Relaxed structures from a DFT study of Si at the Σ5 (310)[001] symmetric tilt grain boundary in fcc Rh

They can include metastable forms and reference structures, such as a clean host or a free molecule. Learned potentials proposed many of the starting structures, and made any amorphous part.

A periodic cell (Rh152Si), relaxed in r2SCAN with the first 24 atoms held:
153
Lattice="7.6012 6.0093 0 -7.6012 6.0093 0 0 0 23.541" pbc="T T T"
Rh -1.9 2.79 0.584
Rh 1.9 2.79 0.584
Rh -1.9 8.799 0.584
Rh 1.9 8.799 0.584
Rh 0 0.885 0.99
Rh -3.801 6.894 0.99
Rh 0 6.894 0.99
Rh 3.801 6.894 0.99
Rh -5.701 5.105 1.767
Rh -1.9 5.105 1.767
Rh 1.9 5.105 1.767
Rh 5.701 5.105 1.767
Rh -1.9 2.1 21.774
Rh 1.9 2.1 21.774
Rh -1.9 8.109 21.774
Rh 1.9 8.109 21.774
Rh -3.8 3.89 22.551
Rh 0 3.889 22.551
Rh 3.8 3.89 22.551
Rh 0 9.899 22.551
Rh -5.701 5.795 22.957
Rh -1.9 5.795 22.957
Rh 1.9 5.794 22.957
Rh 5.701 5.795 22.957
Rh -3.799 3.295 2.254
Rh 0 3.289 2.265
Rh 3.799 3.295 2.254
Rh 0 9.301 2.256
Rh -5.701 7.504 2.846
Rh -1.903 7.503 2.84
Rh 1.905 7.503 2.84
Rh 5.704 7.504 2.845
Rh -3.806 5.684 3.473
Rh -0.001 5.68 3.479
Rh 3.804 5.685 3.473
Rh 0 11.695 3.473
Rh -1.905 3.874 4.102
Rh 1.902 3.874 4.101
Rh -1.901 9.885 4.091
Rh 1.9 9.886 4.092
Rh 0 2.074 4.681
Rh -3.807 8.088 4.67
Rh 0 8.089 4.652
Rh 3.807 8.088 4.669
Rh -1.913 6.295 5.241
Rh 1.912 6.296 5.24
Rh -5.707 6.294 5.252
Rh 5.705 6.293 5.253
Rh -3.812 4.478 5.865
Rh -0.003 4.478 5.862
Rh 3.808 4.477 5.864
Rh -0.002 10.491 5.866
Rh -1.892 2.664 6.505
Rh 1.887 2.664 6.506
Rh -1.885 8.67 6.465
Rh 1.88 8.669 6.465
Rh -0.004 6.879 7.028
Rh -0.003 0.879 7.1
Rh -3.814 6.885 7.056
Rh 3.808 6.884 7.056
Rh -5.724 5.082 7.644
Rh -1.905 5.08 7.612
Rh 1.897 5.08 7.611
Rh 5.717 5.082 7.643
Rh -3.835 3.251 8.214
Rh 3.828 3.25 8.213
Rh -0.004 3.264 8.305
Rh -0.002 9.265 8.262
Rh -1.897 7.447 8.884
Rh 1.889 7.447 8.884
Rh -5.727 7.45 8.943
Rh 5.717 7.45 8.94
Rh -3.807 5.684 9.424
Rh -0.003 5.714 9.45
Rh 3.801 5.682 9.424
Rh -0.003 11.658 9.522
Rh -2.062 3.865 9.948
Rh 2.055 3.866 9.948
Rh -1.914 9.827 9.956
Rh 1.907 9.827 9.957
Rh -3.794 8.067 10.767
Rh -0.002 8.095 10.782
Rh 3.793 8.066 10.767
Si -0.003 3.879 11.017
Rh 5.574 6.048 11.186
Rh -5.581 6.05 11.185
Rh -1.928 6.179 11.192
Rh 1.922 6.18 11.192
Rh -0.005 1.586 11.52
Rh -1.923 9.247 12.348
Rh 1.916 9.247 12.348
Rh -1.985 3.288 12.375
Rh 1.976 3.287 12.376
Rh -0.005 11.11 12.782
Rh -3.811 5.16 12.857
Rh 3.798 5.161 12.856
Rh -0.005 5.258 12.877
Rh -5.711 6.955 13.508
Rh 5.704 6.955 13.508
Rh -1.918 6.947 13.558
Rh 1.909 6.947 13.558
Rh -0.003 8.738 14.039
Rh -0.004 2.767 14.069
Rh -3.791 8.75 14.092
Rh 3.785 8.751 14.093
Rh -5.719 4.535 14.64
Rh 5.711 4.536 14.639
Rh -1.907 4.548 14.684
Rh 1.9 4.547 14.684
Rh -0.003 0.343 15.254
Rh -3.817 6.351 15.272
Rh -0.002 6.366 15.32
Rh 3.813 6.351 15.273
Rh -1.894 2.144 15.888
Rh 1.892 2.144 15.889
Rh -1.897 8.155 15.903
Rh 1.894 8.155 15.904
Rh -3.807 3.94 16.48
Rh -0.003 3.935 16.488
Rh 3.804 3.94 16.48
Rh -0.002 9.945 16.47
Rh -5.71 5.726 17.045
Rh 5.704 5.726 17.045
Rh -1.902 5.73 17.067
Rh 1.897 5.729 17.066
Rh -0.003 1.52 17.667
Rh -3.806 7.532 17.667
Rh -0.003 7.545 17.694
Rh 3.802 7.533 17.666
Rh -1.903 3.328 18.292
Rh 1.9 3.329 18.292
Rh -1.903 9.339 18.294
Rh 1.901 9.34 18.294
Rh -3.805 5.12 18.868
Rh -0.002 5.124 18.877
Rh 3.8 5.12 18.868
Rh -0.002 11.126 18.866
Rh -5.705 6.909 19.437
Rh -1.909 6.912 19.447
Rh 1.902 6.913 19.446
Rh 5.698 6.908 19.438
Rh -0.002 2.703 20.065
Rh -3.804 8.715 20.07
Rh -0.001 8.716 20.072
Rh 3.801 8.715 20.07
Rh -5.701 4.515 20.696
Rh -1.899 4.515 20.695
Rh 1.9 4.515 20.694
Rh 5.701 4.515 20.697
Rh 0 0.301 21.277
Rh -3.802 6.312 21.283
Rh -0.001 6.311 21.285
Rh 3.801 6.312 21.283

A periodic cell (Rh151Si), relaxed in r2SCAN with the first 24 atoms held:
152
Lattice="7.6012 6.0093 0 -7.6012 6.0093 0 0 0 23.541" pbc="T T T"
Rh -1.9 2.79 0.584
Rh 1.9 2.79 0.584
Rh -1.9 8.799 0.584
Rh 1.9 8.799 0.584
Rh 0 0.885 0.99
Rh -3.801 6.894 0.99
Rh 0 6.894 0.99
Rh 3.801 6.894 0.99
Rh -5.701 5.105 1.767
Rh -1.9 5.105 1.767
Rh 1.9 5.105 1.767
Rh 5.701 5.105 1.767
Rh -1.9 2.1 21.774
Rh 1.9 2.1 21.774
Rh -1.9 8.109 21.774
Rh 1.9 8.109 21.774
Rh -3.8 3.89 22.551
Rh 0 3.889 22.551
Rh 3.8 3.89 22.551
Rh 0 9.899 22.551
Rh -5.701 5.795 22.957
Rh -1.9 5.795 22.957
Rh 1.9 5.794 22.957
Rh 5.701 5.795 22.957
Rh -3.801 3.294 2.271
Rh 0 3.295 2.271
Rh 3.8 3.29 2.275
Rh 0.002 9.299 2.275
Rh -5.7 7.506 2.857
Rh -1.899 7.508 2.86
Rh 1.903 7.506 2.857
Rh 5.702 7.508 2.857
Rh -3.799 5.687 3.488
Rh -0.003 5.689 3.489
Rh 3.799 5.686 3.491
Rh 0 11.696 3.49
Rh -1.902 3.883 4.117
Rh 1.895 3.882 4.118
Rh -1.9 9.892 4.127
Rh 1.904 9.892 4.118
Rh 0.001 2.085 4.694
Rh -3.802 8.092 4.696
Rh 0.001 8.092 4.697
Rh 3.799 8.095 4.694
Rh -5.696 6.303 5.27
Rh -1.902 6.299 5.278
Rh 1.893 6.303 5.271
Rh 5.7 6.305 5.268
Rh -3.801 4.49 5.903
Rh -0.003 4.49 5.903
Rh 3.789 4.489 5.896
Rh 0.007 10.498 5.894
Rh -1.903 2.681 6.518
Rh 1.903 2.668 6.525
Rh -1.904 8.684 6.512
Rh 1.891 8.678 6.526
Rh 0.002 0.888 7.091
Rh -3.796 6.886 7.119
Rh -0.013 6.886 7.119
Rh 3.79 6.897 7.09
Rh -5.702 5.093 7.667
Rh -1.903 5.093 7.693
Rh 1.893 5.092 7.669
Rh 5.697 5.092 7.657
Rh -3.804 3.289 8.308
Rh -0.003 3.29 8.309
Rh 3.807 3.277 8.302
Rh -0.014 9.287 8.301
Rh -5.685 7.478 8.943
Rh 1.873 7.478 8.943
Rh 5.697 7.47 8.912
Rh -1.905 7.465 8.978
Rh 3.81 5.679 9.486
Rh -0.017 11.688 9.486
Rh -3.795 5.655 9.605
Rh -0.015 5.655 9.608
Rh -1.906 3.876 10.019
Rh 1.925 3.863 10.005
Rh -1.905 9.886 10.004
Rh 1.867 9.873 10.003
Rh 0.005 2.079 10.792
Rh 3.79 8.089 10.792
Rh -3.762 8.005 10.962
Rh -0.043 8.01 10.962
Si -1.903 6.161 11.121
Rh -5.766 6.187 11.183
Rh 1.958 6.188 11.183
Rh 5.697 6.199 11.191
Rh 1.902 9.267 12.35
Rh -1.904 3.196 12.36
Rh 1.895 3.257 12.35
Rh -1.903 9.36 12.361
Rh -0.04 5.15 12.591
Rh -3.77 5.156 12.59
Rh 3.787 5.171 12.794
Rh 0.002 11.182 12.793
Rh -1.903 6.961 13.342
Rh -5.699 6.95 13.52
Rh 1.892 6.95 13.519
Rh 5.697 6.928 13.543
Rh 0.001 2.733 14.028
Rh 3.794 8.742 14.029
Rh -3.803 8.765 14.021
Rh -0.002 8.765 14.021
Rh -5.682 4.542 14.611
Rh -1.904 4.548 14.566
Rh 1.875 4.541 14.612
Rh 5.698 4.541 14.653
Rh -3.778 6.347 15.191
Rh -0.027 6.347 15.191
Rh 0.009 0.341 15.254
Rh 3.789 6.35 15.254
Rh -1.901 8.142 15.844
Rh 1.91 2.139 15.863
Rh -1.901 2.151 15.869
Rh 1.889 8.148 15.864
Rh -3.797 3.939 16.436
Rh -0.007 3.939 16.436
Rh 3.79 3.936 16.443
Rh 0.008 9.947 16.443
Rh -5.691 5.726 17.02
Rh -1.903 5.725 16.998
Rh 1.886 5.726 17.021
Rh 5.699 5.732 17.035
Rh 0.001 1.525 17.648
Rh -3.798 7.526 17.635
Rh -0.007 7.526 17.635
Rh 3.795 7.535 17.647
Rh -1.901 9.335 18.25
Rh -1.901 3.33 18.269
Rh 1.896 3.328 18.267
Rh 1.903 9.337 18.267
Rh -3.799 5.116 18.844
Rh -0.006 5.116 18.843
Rh 3.794 5.119 18.844
Rh 0.003 11.129 18.845
Rh -5.701 6.911 19.423
Rh -1.904 6.909 19.417
Rh 1.894 6.911 19.423
Rh 5.697 6.913 19.426
Rh -3.803 8.709 20.047
Rh -0.002 8.71 20.047
Rh -0.001 2.704 20.056
Rh 3.798 8.713 20.057
Rh -5.7 4.515 20.683
Rh -1.9 4.515 20.683
Rh 1.899 4.516 20.682
Rh 5.7 4.511 20.67
Rh -0.001 0.299 21.268
Rh -3.801 6.309 21.269
Rh 0 6.309 21.268
Rh 3.801 6.306 21.269

A periodic cell (Rh151Si), relaxed in r2SCAN with the first 24 atoms held:
152
Lattice="7.6012 6.0093 0 -7.6012 6.0093 0 0 0 23.541" pbc="T T T"
Rh -1.9 2.79 0.584
Rh 1.9 2.79 0.584
Rh -1.9 8.799 0.584
Rh 1.9 8.799 0.584
Rh 0 0.885 0.99
Rh -3.801 6.894 0.99
Rh 0 6.894 0.99
Rh 3.801 6.894 0.99
Rh -5.701 5.105 1.767
Rh -1.9 5.105 1.767
Rh 1.9 5.105 1.767
Rh 5.701 5.105 1.767
Rh -1.9 2.1 21.774
Rh 1.9 2.1 21.774
Rh -1.9 8.109 21.774
Rh 1.9 8.109 21.774
Rh -3.8 3.89 22.551
Rh 0 3.889 22.551
Rh 3.8 3.89 22.551
Rh 0 9.899 22.551
Rh -5.701 5.795 22.957
Rh -1.9 5.795 22.957
Rh 1.9 5.794 22.957
Rh 5.701 5.795 22.957
Rh -3.8 3.294 2.269
Rh 0 3.293 2.269
Rh 3.801 3.295 2.269
Rh -0.001 9.303 2.271
Rh -5.699 7.506 2.856
Rh -1.899 7.506 2.857
Rh 1.901 7.505 2.855
Rh 5.703 7.508 2.865
Rh -3.802 5.689 3.486
Rh -0.001 5.688 3.486
Rh 3.801 5.689 3.488
Rh -0.002 11.697 3.488
Rh -1.901 3.883 4.113
Rh 1.902 3.884 4.111
Rh -1.902 9.891 4.118
Rh 1.897 9.892 4.111
Rh 0.005 2.085 4.695
Rh -3.801 8.095 4.695
Rh 0 8.095 4.695
Rh 3.794 8.095 4.695
Rh -5.701 6.296 5.269
Rh -1.901 6.305 5.27
Rh 1.899 6.297 5.269
Rh 5.7 6.304 5.263
Rh -3.801 4.49 5.887
Rh -0.002 4.491 5.887
Rh 3.8 4.486 5.899
Rh -0.004 10.494 5.9
Rh -1.904 2.676 6.514
Rh 1.887 2.674 6.498
Rh -1.904 8.688 6.523
Rh 1.908 8.683 6.498
Rh -0.004 0.88 7.091
Rh -3.804 6.899 7.092
Rh -0.005 6.899 7.092
Rh 3.796 6.889 7.092
Rh -5.703 5.091 7.665
Rh -1.903 5.092 7.66
Rh 1.895 5.092 7.665
Rh 5.697 5.087 7.679
Rh -3.803 3.28 8.291
Rh -0.004 3.281 8.29
Rh 3.809 3.288 8.344
Rh -0.016 9.3 8.348
Rh -5.697 7.491 8.924
Rh -1.905 7.494 8.939
Rh 1.886 7.491 8.924
Rh 5.697 7.461 8.939
Rh -3.805 5.685 9.498
Rh -0.004 5.684 9.499
Rh 3.781 5.682 9.499
Rh 0.014 11.692 9.5
Si -1.907 9.853 9.866
Rh -1.904 3.867 9.99
Rh 1.875 3.876 10.011
Rh 1.918 9.885 10.012
Rh -0.026 2.051 10.82
Rh -3.795 8.091 10.813
Rh -0.008 8.085 10.813
Rh 3.826 8.059 10.819
Rh 5.697 6.003 11.153
Rh -5.689 6.208 11.189
Rh -1.905 6.177 11.181
Rh 1.884 6.205 11.189
Rh -1.902 9.372 12.188
Rh 1.883 3.244 12.36
Rh -1.904 3.255 12.351
Rh 1.911 9.254 12.36
Rh -3.806 5.147 12.768
Rh -0.007 5.147 12.768
Rh 3.747 5.162 12.787
Rh 0.042 11.17 12.788
Rh -5.698 6.941 13.535
Rh 1.889 6.941 13.535
Rh 5.697 6.938 13.492
Rh -1.904 6.973 13.496
Rh -0.009 2.735 14.035
Rh 3.803 8.744 14.035
Rh -3.78 8.758 13.988
Rh -0.027 8.759 13.989
Rh -5.698 4.53 14.628
Rh -1.903 4.54 14.621
Rh 1.89 4.53 14.628
Rh 5.698 4.537 14.602
Rh -0.005 0.334 15.24
Rh 3.801 6.342 15.24
Rh -3.792 6.355 15.237
Rh -0.014 6.355 15.238
Rh -1.902 2.138 15.867
Rh 1.909 2.142 15.868
Rh -1.902 8.151 15.861
Rh 1.891 8.151 15.869
Rh 3.803 3.932 16.442
Rh -0.006 9.94 16.442
Rh -3.801 3.932 16.453
Rh -0.003 3.932 16.453
Rh -5.7 5.723 17.025
Rh -1.903 5.722 17.028
Rh 1.894 5.722 17.024
Rh 5.697 5.723 17.022
Rh 0.003 1.519 17.643
Rh -3.8 7.53 17.647
Rh -0.005 7.53 17.647
Rh 3.793 7.529 17.644
Rh -1.901 3.323 18.271
Rh 1.901 3.326 18.272
Rh -1.901 9.336 18.27
Rh 1.897 9.336 18.272
Rh 3.797 5.115 18.848
Rh -0.001 11.125 18.847
Rh -3.803 5.114 18.85
Rh -0.002 5.114 18.85
Rh -5.702 6.909 19.425
Rh -1.904 6.909 19.426
Rh 1.895 6.909 19.425
Rh 5.698 6.908 19.419
Rh -0.001 2.701 20.056
Rh -3.802 8.711 20.056
Rh -0.002 8.711 20.055
Rh 3.798 8.71 20.056
Rh -5.701 4.514 20.685
Rh -1.9 4.513 20.683
Rh 1.9 4.514 20.685
Rh 5.701 4.515 20.683
Rh -0.001 0.298 21.267
Rh -3.801 6.308 21.271
Rh 0 6.308 21.27
Rh 3.8 6.307 21.268

A periodic cell (Rh152Si), relaxed in r2SCAN with the first 24 atoms held:
153
Lattice="7.6012 6.0093 0 -7.6012 6.0093 0 0 0 23.541" pbc="T T T"
Rh -1.9 2.79 0.584
Rh 1.9 2.79 0.584
Rh -1.9 8.799 0.584
Rh 1.9 8.799 0.584
Rh 0 0.885 0.99
Rh -3.801 6.894 0.99
Rh 0 6.894 0.99
Rh 3.801 6.894 0.99
Rh -5.701 5.105 1.767
Rh -1.9 5.105 1.767
Rh 1.9 5.105 1.767
Rh 5.701 5.105 1.767
Rh -1.9 2.1 21.774
Rh 1.9 2.1 21.774
Rh -1.9 8.109 21.774
Rh 1.9 8.109 21.774
Rh -3.8 3.89 22.551
Rh 0 3.889 22.551
Rh 3.8 3.89 22.551
Rh 0 9.899 22.551
Rh -5.701 5.795 22.957
Rh -1.9 5.795 22.957
Rh 1.9 5.794 22.957
Rh 5.701 5.795 22.957
Rh -3.798 3.302 2.247
Rh 0.005 3.298 2.257
Rh 3.803 3.296 2.264
Rh 0.004 9.306 2.256
Rh -1.891 1.5 2.84
Rh -5.693 7.508 2.848
Rh -1.897 7.506 2.844
Rh 1.909 7.505 2.849
Rh -3.798 5.691 3.475
Rh 0.001 5.693 3.478
Rh 3.81 5.693 3.471
Rh 0.01 11.702 3.473
Rh -1.895 3.885 4.092
Rh 1.906 3.883 4.103
Rh -1.889 9.892 4.093
Rh 1.909 9.893 4.092
Rh 3.811 8.105 4.646
Rh 0.019 2.092 4.676
Rh -3.793 8.091 4.682
Rh 0 8.1 4.668
Rh 1.903 6.311 5.245
Rh 5.728 6.311 5.237
Rh -5.689 6.303 5.259
Rh -1.897 6.299 5.252
Rh 3.813 4.505 5.846
Rh -3.798 4.501 5.873
Rh 0.003 4.489 5.871
Rh 0.028 10.502 5.863
Rh -1.92 2.677 6.455
Rh 1.927 2.681 6.511
Rh -1.878 8.683 6.481
Rh 1.922 8.697 6.476
Rh 0.002 6.888 7.043
Rh 3.811 6.904 7.019
Rh 0.034 0.9 7.071
Rh -3.796 6.904 7.112
Rh -1.912 5.088 7.649
Rh 1.928 5.076 7.639
Rh 5.738 5.102 7.601
Rh -5.675 5.121 7.669
Rh 0.006 3.265 8.219
Rh 3.861 3.305 8.19
Rh 0.036 9.263 8.229
Rh -3.787 3.27 8.268
Rh 1.911 7.445 8.884
Rh -1.926 7.48 8.927
Rh 5.732 7.469 8.887
Rh 1.985 1.588 9.07
Rh -0.002 5.711 9.413
Rh 3.858 5.804 9.351
Rh 0.012 11.71 9.443
Rh -3.784 5.669 9.518
Rh -1.889 3.825 9.986
Rh 1.907 9.823 9.951
Rh -1.7 9.874 9.958
Si 1.209 3.82 10.136
Rh 3.474 3.683 10.658
Rh 0.039 8.025 10.787
Rh 3.798 8.08 10.787
Rh -0.033 1.949 10.911
Rh 1.932 5.971 11.14
Rh -5.81 6.013 11.203
Rh -1.793 6.074 11.194
Rh 5.651 6.13 11.188
Rh -3.812 7.482 11.756
Rh 1.875 9.24 12.345
Rh -1.935 3.229 12.371
Rh 1.757 3.288 12.416
Rh -1.879 9.273 12.353
Rh -3.826 5.058 12.809
Rh -0.035 11.144 12.843
Rh -0.052 5.141 12.88
Rh 3.796 5.166 12.857
Rh -5.739 6.931 13.534
Rh -1.927 6.937 13.531
Rh 1.879 6.916 13.503
Rh 5.674 6.919 13.549
Rh -0.064 2.715 14.107
Rh -0.014 8.728 14.06
Rh 3.772 8.707 14.057
Rh -3.823 8.774 14.093
Rh 1.884 10.52 14.646
Rh -1.938 4.515 14.663
Rh 1.867 4.53 14.697
Rh 5.683 4.52 14.67
Rh -0.017 0.32 15.274
Rh -3.826 6.334 15.268
Rh -0.024 6.337 15.272
Rh 3.775 6.321 15.289
Rh -1.939 2.115 15.914
Rh 1.881 2.125 15.9
Rh -1.917 8.137 15.9
Rh 1.881 8.125 15.882
Rh -3.824 3.914 16.474
Rh -0.026 3.922 16.486
Rh 3.78 3.916 16.496
Rh -0.011 9.928 16.475
Rh -5.717 5.71 17.047
Rh -1.923 5.713 17.05
Rh 1.889 5.713 17.073
Rh 5.674 5.705 17.065
Rh -0.018 1.506 17.668
Rh -3.817 7.516 17.672
Rh -0.016 7.516 17.667
Rh 3.78 7.523 17.685
Rh -1.914 3.317 18.295
Rh 1.885 3.315 18.297
Rh -1.912 9.324 18.294
Rh 1.884 9.322 18.288
Rh -3.815 5.104 18.865
Rh -0.014 5.11 18.87
Rh 3.787 5.113 18.885
Rh -0.013 11.116 18.865
Rh -5.714 6.899 19.439
Rh -1.913 6.899 19.441
Rh 1.884 6.904 19.448
Rh 5.691 6.902 19.445
Rh -0.007 2.698 20.069
Rh -3.808 8.704 20.067
Rh -0.009 8.707 20.069
Rh 3.791 8.708 20.072
Rh -1.905 4.508 20.696
Rh 1.895 4.511 20.697
Rh 5.695 4.51 20.695
Rh 1.894 10.519 20.695
Rh -0.003 0.298 21.28
Rh -3.804 6.306 21.279
Rh -0.005 6.308 21.285
Rh 3.797 6.309 21.288

A periodic cell (Rh152Si), relaxed in r2SCAN with the first 24 atoms held:
153
Lattice="7.6012 6.0093 0 -7.6012 6.0093 0 0 0 23.541" pbc="T T T"
Rh -1.9 2.79 0.584
Rh 1.9 2.79 0.584
Rh -1.9 8.799 0.584
Rh 1.9 8.799 0.584
Rh 0 0.885 0.99
Rh -3.801 6.894 0.99
Rh 0 6.894 0.99
Rh 3.801 6.894 0.99
Rh -5.701 5.105 1.767
Rh -1.9 5.105 1.767
Rh 1.9 5.105 1.767
Rh 5.701 5.105 1.767
Rh -1.9 2.1 21.774
Rh 1.9 2.1 21.774
Rh -1.9 8.109 21.774
Rh 1.9 8.109 21.774
Rh -3.8 3.89 22.551
Rh 0 3.889 22.551
Rh 3.8 3.89 22.551
Rh 0 9.899 22.551
Rh -5.701 5.795 22.957
Rh -1.9 5.795 22.957
Rh 1.9 5.794 22.957
Rh 5.701 5.795 22.957
Rh -3.802 3.303 2.252
Rh 0 3.3 2.259
Rh 3.802 3.303 2.253
Rh 0 9.313 2.259
Rh -1.899 1.503 2.845
Rh 1.901 1.503 2.844
Rh -1.9 7.517 2.839
Rh 1.902 7.517 2.839
Rh -3.804 5.7 3.471
Rh 0 5.716 3.453
Rh 3.802 5.7 3.47
Rh 0 11.707 3.477
Rh -1.908 3.895 4.091
Rh 1.906 3.895 4.09
Rh -1.9 9.903 4.1
Rh 1.899 9.903 4.1
Rh -0.001 2.097 4.67
Rh -3.8 8.112 4.666
Rh -0.001 8.115 4.67
Rh 3.799 8.111 4.665
Rh -1.904 6.325 5.236
Rh 1.902 6.325 5.235
Rh -5.701 6.318 5.252
Rh 5.7 6.317 5.253
Rh -0.002 4.546 5.795
Rh -3.81 4.508 5.871
Rh 3.806 4.508 5.872
Rh -0.002 10.519 5.879
Rh -1.911 2.701 6.467
Rh 1.904 2.702 6.467
Rh -1.901 8.709 6.489
Rh 1.895 8.709 6.489
Rh -3.792 6.916 7.042
Rh 3.785 6.916 7.043
Rh -0.003 0.902 7.069
Rh -0.005 6.921 7.065
Rh -1.9 5.124 7.62
Rh 1.892 5.125 7.62
Rh -5.715 5.122 7.655
Rh 5.708 5.12 7.654
Rh -0.004 3.388 8.145
Rh -3.798 3.307 8.263
Rh 3.79 3.307 8.264
Rh -0.002 9.312 8.278
Rh -5.696 7.499 8.895
Rh -1.907 7.497 8.892
Rh 1.898 7.496 8.891
Rh 5.687 7.497 8.893
Rh -3.791 5.73 9.432
Rh 3.785 5.728 9.433
Rh -0.003 5.724 9.5
Rh -0.004 11.716 9.543
Rh -1.918 3.91 9.999
Rh 1.911 3.912 9.999
Rh -1.919 9.884 9.979
Rh 1.911 9.883 9.979
Si -0.005 2.341 10.149
Rh -3.815 8.121 10.754
Rh -0.002 8.121 10.755
Rh 3.811 8.121 10.754
Rh -5.551 6.098 11.214
Rh 5.546 6.097 11.216
Rh -1.911 6.227 11.191
Rh 1.905 6.228 11.191
Rh -0.004 1.354 12.094
Rh -1.902 3.217 12.379
Rh 1.896 3.215 12.379
Rh -1.937 9.168 12.355
Rh 1.93 9.169 12.355
Rh -0.006 10.92 12.744
Rh -3.779 5.091 12.829
Rh -0.005 5.139 12.775
Rh 3.767 5.094 12.828
Rh -5.603 6.896 13.577
Rh -1.91 6.876 13.566
Rh 1.9 6.877 13.566
Rh 5.596 6.896 13.578
Rh -3.803 8.7 14.081
Rh -0.003 8.66 14.052
Rh 3.796 8.701 14.081
Rh -0.003 2.776 14.171
Rh -1.9 10.484 14.634
Rh 1.892 10.485 14.636
Rh -1.9 4.491 14.679
Rh 1.892 4.491 14.678
Rh -0.002 0.291 15.258
Rh -3.785 6.287 15.306
Rh -0.002 6.286 15.291
Rh 3.778 6.288 15.306
Rh -1.906 2.098 15.926
Rh 1.903 2.099 15.927
Rh -1.897 8.105 15.9
Rh 1.895 8.105 15.9
Rh -3.807 3.895 16.488
Rh -0.003 3.893 16.533
Rh 3.803 3.895 16.487
Rh -0.002 9.902 16.464
Rh -5.71 5.685 17.046
Rh 5.703 5.685 17.044
Rh -1.887 5.684 17.081
Rh 1.882 5.684 17.08
Rh -0.003 1.481 17.679
Rh -3.797 7.496 17.677
Rh -0.003 7.501 17.678
Rh 3.792 7.496 17.677
Rh -1.905 3.299 18.309
Rh 1.903 3.3 18.309
Rh -1.9 9.308 18.292
Rh 1.898 9.308 18.291
Rh -3.805 5.094 18.872
Rh -0.002 5.103 18.904
Rh 3.801 5.093 18.872
Rh -0.002 11.096 18.865
Rh -5.704 6.885 19.442
Rh 5.696 6.884 19.442
Rh -1.904 6.89 19.453
Rh 1.898 6.892 19.452
Rh -0.001 2.683 20.07
Rh -3.801 8.696 20.071
Rh -0.001 8.698 20.07
Rh 3.797 8.696 20.07
Rh -1.902 4.503 20.703
Rh 1.902 4.504 20.703
Rh -1.9 10.511 20.697
Rh 1.9 10.511 20.696
Rh -0.001 0.289 21.278
Rh -3.802 6.302 21.284
Rh 0 6.306 21.294
Rh 3.801 6.302 21.284
